Relaxed surfaces of Cu8Si (I4/mmm)

Miller indices refer to the conventional cell with roughly a = 7.6 Å, c = 3.7 Å. A slab's termination, or an adsorbate's site, needn't be the most stable one. Unless it was free, the lattice is the bulk crystal's, which may come from another functional.

A (301) slab (40 Cu and 5 Si atoms), relaxed in r2SCAN:
45
Lattice="7.5436 0 0 3.7718 6.6388 0 0 0 22.4376" pbc="T T F"
Cu 2.528 1.475 7.075
Cu 5.015 1.475 7.075
Si 3.772 3.645 7.061
Cu 6.266 3.659 7.109
Cu 8.821 3.659 7.109
Cu 5.015 5.855 7.091
Cu 7.544 5.872 7.131
Cu 10.072 5.855 7.091
Cu 7.544 1.428 7.159
Cu 2.492 0.015 9.133
Cu 5.051 0.015 9.133
Cu 3.772 2.236 9.156
Cu 6.291 2.221 9.172
Cu 8.796 2.221 9.172
Cu 2.541 4.444 9.161
Cu 5.003 4.444 9.161
Cu 7.544 4.426 9.164
Si 3.772 6.619 9.16
Cu 1.247 0.792 11.209
Cu 3.772 0.773 11.191
Cu 6.297 0.792 11.209
Cu 2.501 2.997 11.219
Cu 5.042 2.997 11.219
Si 7.544 2.997 11.219
Cu 3.772 5.222 11.246
Cu 6.297 5.202 11.229
Cu 8.79 5.202 11.229
Cu 2.541 1.551 13.277
Cu 5.003 1.551 13.277
Cu 7.544 1.569 13.274
Cu 3.772 3.759 13.282
Cu 6.291 3.773 13.265
Cu 8.796 3.773 13.265
Cu 5.051 5.979 13.304
Si 7.544 6.014 13.277
Cu 10.036 5.979 13.304
Cu 2.528 0.139 15.347
Cu 5.015 0.139 15.347
Cu 7.544 0.122 15.306
Cu 6.266 2.335 15.329
Cu 8.821 2.335 15.329
Cu 7.544 4.567 15.278
Si 3.772 2.35 15.376
Cu 5.015 4.519 15.362
Cu 10.072 4.519 15.362

A (110) slab (24 Cu and 3 Si atoms), relaxed in r2SCAN with the first 9 atoms held:
27
Lattice="3.6421 0 0 1.8211 5.3341 0 0 0 28.382" pbc="T T F"
Si 0 0 12.404
Cu 1.821 1.76 12.404
Cu 3.642 3.574 12.404
Cu 1.821 0 14.165
Cu 3.642 1.771 14.175
Cu 1.821 3.563 14.175
Cu 0 0 15.978
Cu 1.821 1.771 15.967
Cu 3.642 3.563 15.967
Cu 3.642 1.676 7.066
Cu 1.821 3.658 7.066
Si 1.821 0 7.175
Cu 1.821 1.8 8.821
Cu 3.642 3.534 8.821
Cu 0 0 8.885
Cu 1.821 0 10.626
Cu 3.642 1.782 10.648
Cu 1.821 3.553 10.648
Si 1.821 0 17.73
Cu 3.642 1.754 17.746
Cu 1.821 3.58 17.746
Cu 0 0 19.532
Cu 1.821 1.763 19.51
Cu 3.642 3.571 19.51
Cu 3.642 1.788 21.226
Cu 1.821 3.546 21.226
Cu 1.821 0 21.264

A (411) slab (56 Cu and 7 Si atoms), relaxed in r2SCAN with the first 21 atoms held:
63
Lattice="7.6354 0 0 1.1205 8.3015 0 0 0 25.061" pbc="T T F"
Cu 2.423 6.196 10.879
Cu 4.964 6.185 10.884
Cu 7.519 6.192 10.891
Cu 1.186 4.066 11.446
Cu 6.267 4.059 11.44
Cu 3.726 4.056 11.451
Si 5.029 1.95 11.983
Cu 7.562 1.94 11.975
Cu 2.497 1.959 11.991
Cu 2.358 8.135 12.519
Cu 4.913 8.142 12.526
Cu 7.453 8.145 12.514
Cu 1.12 6.005 13.086
Cu 3.661 6.008 13.075
Cu 6.216 6.016 13.081
Si 2.423 3.899 13.618
Cu 4.956 3.89 13.61
Cu 7.526 3.909 13.626
Cu 3.726 1.793 14.149
Cu 1.186 1.79 14.161
Cu 6.267 1.783 14.154
Si 6.37 4.151 7.225
Cu 1.182 4.312 7.196
Cu 3.885 4.407 7.225
Cu 7.639 2.199 7.633
Cu 5.071 2.219 7.657
Cu 2.559 2.285 7.696
Cu 3.825 0.131 8.197
Cu 6.383 0.141 8.225
Cu 1.306 0.152 8.192
Cu 6.22 6.276 8.499
Si 3.714 6.393 8.64
Cu 1.183 6.37 8.654
Cu 2.502 4.282 9.266
Cu 5.047 4.251 9.321
Cu 7.58 4.264 9.314
Cu 1.241 2.106 9.821
Cu 3.801 2.093 9.837
Cu 6.338 2.115 9.817
Si 1.127 8.283 10.345
Cu 6.226 8.272 10.346
Cu 3.646 8.281 10.368
Cu 3.609 7.975 14.707
Cu 6.138 7.963 14.727
Cu 8.689 7.965 14.723
Cu 2.348 5.835 15.22
Cu 4.915 5.864 15.225
Si 7.422 5.864 15.225
Cu 1.117 3.683 15.771
Cu 3.648 3.709 15.754
Cu 6.21 3.712 15.767
Cu 4.967 1.569 16.417
Cu 7.523 1.589 16.376
Cu 2.456 1.572 16.461
Cu 2.33 7.795 16.891
Si 4.835 7.801 16.908
Cu 7.388 7.796 16.892
Cu 1.037 5.709 17.343
Cu 6.142 5.739 17.395
Cu 3.628 5.753 17.394
Cu 4.893 3.644 17.821
Cu 2.363 3.684 17.839
Cu 7.44 3.632 17.853

A (100) slab (48 Cu and 6 Si atoms), relaxed in r2SCAN:
54
Lattice="7.2843 0 0 0 7.5436 0 0 0 25.4554" pbc="T T F"
Cu 0.002 2.471 7.198
Cu 0.002 5.073 7.198
Si 7.276 0 7.294
Cu 1.834 1.232 8.327
Cu 5.443 1.231 8.32
Cu 1.834 6.312 8.327
Cu 5.443 6.313 8.32
Cu 1.802 3.772 8.36
Cu 5.476 3.772 8.359
Cu 3.643 2.51 9.499
Cu 3.643 5.034 9.499
Cu 3.639 0 9.562
Cu 7.279 2.513 9.626
Cu 7.279 5.031 9.626
Cu 0 0 9.702
Si 1.843 3.772 10.809
Si 5.44 3.772 10.821
Cu 1.84 1.281 10.853
Cu 5.443 1.272 10.853
Cu 1.84 6.263 10.853
Cu 5.443 6.272 10.853
Cu 3.64 0 12.118
Cu 3.649 2.536 12.069
Cu 7.275 2.525 12.082
Cu 3.649 5.008 12.069
Cu 7.275 5.018 12.082
Cu 0.002 0 12.155
Cu 1.819 3.772 13.3
Cu 5.465 3.772 13.337
Cu 1.83 1.247 13.373
Cu 5.456 1.236 13.386
Cu 1.83 6.297 13.373
Cu 5.456 6.308 13.386
Si 3.666 0 14.635
Si 7.262 0 14.647
Cu 3.663 2.5 14.602
Cu 7.266 2.491 14.603
Cu 3.663 5.043 14.602
Cu 7.266 5.053 14.603
Cu 1.826 1.259 15.83
Cu 1.821 3.772 15.753
Cu 1.826 6.285 15.83
Cu 5.467 3.772 15.893
Cu 5.462 1.262 15.956
Cu 5.462 6.282 15.956
Cu 0.019 0 17.096
Cu 3.629 0 17.096
Cu 3.662 2.541 17.135
Cu 7.271 2.54 17.128
Cu 3.662 5.003 17.135
Cu 7.271 5.004 17.128
Si 1.829 3.772 18.161
Cu 1.82 1.301 18.257
Cu 1.82 6.243 18.257
